Relaxed surfaces of ZrCo2Si2 (I4/mmm)

Miller indices refer to the conventional cell with roughly a = 3.7 Å, c = 9.7 Å. A slab's termination, or an adsorbate's site, needn't be the most stable one. Unless it was free, the lattice is the bulk crystal's, which may come from another functional.

A (001) slab (4 Co, 4 Si and 2 Zr atoms), relaxed in RPBE with the first 6 atoms held:
10
Lattice="3.7661 0 0 0 3.7661 0 0 0 23.5469" pbc="T T F"
Zr 0 0 6.67
Si 1.883 1.883 7.282
Co 1.883 0 8.683
Co 0 1.883 8.683
Si 0 0 9.931
Zr 1.883 1.883 11.116
Si 0 0 12.324
Co 1.883 0 13.532
Co 0 1.883 13.532
Si 1.883 1.883 14.716

A (001) slab with CO added as an adsorbate (1 C, 8 Co, 1 O, 8 Si and 4 Zr atoms), relaxed in RPBE with the first 12 atoms held:
22
Lattice="3.7661 3.7661 0 -3.7661 3.7661 0 0 0 23.5469" pbc="T T F"
Si -1.883 1.883 6.348
Si 1.883 1.883 6.348
Co 0 1.883 7.532
Co -1.883 3.766 7.532
Co 1.883 3.766 7.532
Co 0 5.649 7.532
Si 0 0 8.745
Si 0 3.766 8.745
Zr -1.883 1.883 9.931
Zr 1.883 1.883 9.931
Si 0 0 11.116
Si 0 3.766 11.116
Co 1.883 3.728 12.35
Co -0.04 5.644 12.345
Co 0.03 1.882 12.438
Co -1.888 3.81 12.4
Si 1.829 5.698 13.518
Si -1.8 5.631 13.782
Zr -0.128 0.158 14.586
Zr 0.312 3.824 14.74
C 1.851 5.18 15.496
O -0.726 1.958 15.943

A (001) slab with CO added as an adsorbate (1 C, 8 Co, 1 O, 8 Si and 4 Zr atoms), relaxed in RPBE with the first 12 atoms held:
22
Lattice="3.7661 3.7661 0 -3.7661 3.7661 0 0 0 23.5469" pbc="T T F"
Si -1.883 1.883 6.348
Si 1.883 1.883 6.348
Co 0 1.883 7.532
Co -1.883 3.766 7.532
Co 1.883 3.766 7.532
Co 0 5.649 7.532
Si 0 0 8.745
Si 0 3.766 8.745
Zr -1.883 1.883 9.931
Zr 1.883 1.883 9.931
Si 0 0 11.116
Si 0 3.766 11.116
Co 0 5.652 12.348
Co 0 1.876 12.357
Co -1.882 3.764 12.396
Co 1.882 3.763 12.396
Si -1.809 1.883 13.707
Si 1.809 1.883 13.708
Zr 0 3.99 14.554
Zr -0.001 7.343 14.58
C -0.003 5.532 16.107
O -0.004 6.587 16.746

A (001) slab with CO added as an adsorbate (1 C, 8 Co, 1 O, 8 Si and 4 Zr atoms), relaxed in RPBE with the first 12 atoms held:
22
Lattice="3.7661 3.7661 0 -3.7661 3.7661 0 0 0 23.5469" pbc="T T F"
Si -1.883 1.883 6.348
Si 1.883 1.883 6.348
Co 0 1.883 7.532
Co -1.883 3.766 7.532
Co 1.883 3.766 7.532
Co 0 5.649 7.532
Si 0 0 8.745
Si 0 3.766 8.745
Zr -1.883 1.883 9.931
Zr 1.883 1.883 9.931
Si 0 0 11.116
Si 0 3.766 11.116
Co 0 1.889 12.384
Co -1.878 3.766 12.385
Co 1.878 3.766 12.385
Co 0 5.644 12.384
Si -1.879 1.881 13.765
Si 1.879 1.881 13.765
Zr 0 3.773 14.427
Zr 0 7.518 14.467
C 0 7.301 16.767
O 0 7.176 17.92

A (001) slab (8 Co, 8 Si and 4 Zr atoms), relaxed in RPBE with the first 12 atoms held:
20
Lattice="3.7661 3.7661 0 -3.7661 3.7661 0 0 0 23.5469" pbc="T T F"
Si -1.883 1.883 6.348
Si 1.883 1.883 6.348
Co 0 1.883 7.532
Co -1.883 3.766 7.532
Co 1.883 3.766 7.532
Co 0 5.649 7.532
Si 0 0 8.745
Si 0 3.766 8.745
Zr -1.883 1.883 9.931
Zr 1.883 1.883 9.931
Si 0 0 11.116
Si 0 3.766 11.116
Co 0 1.883 12.393
Co -1.883 3.766 12.393
Co 1.883 3.766 12.393
Co 0 5.649 12.393
Si -1.883 1.883 13.783
Si 1.883 1.883 13.783
Zr 0 0 14.395
Zr 0 3.766 14.395
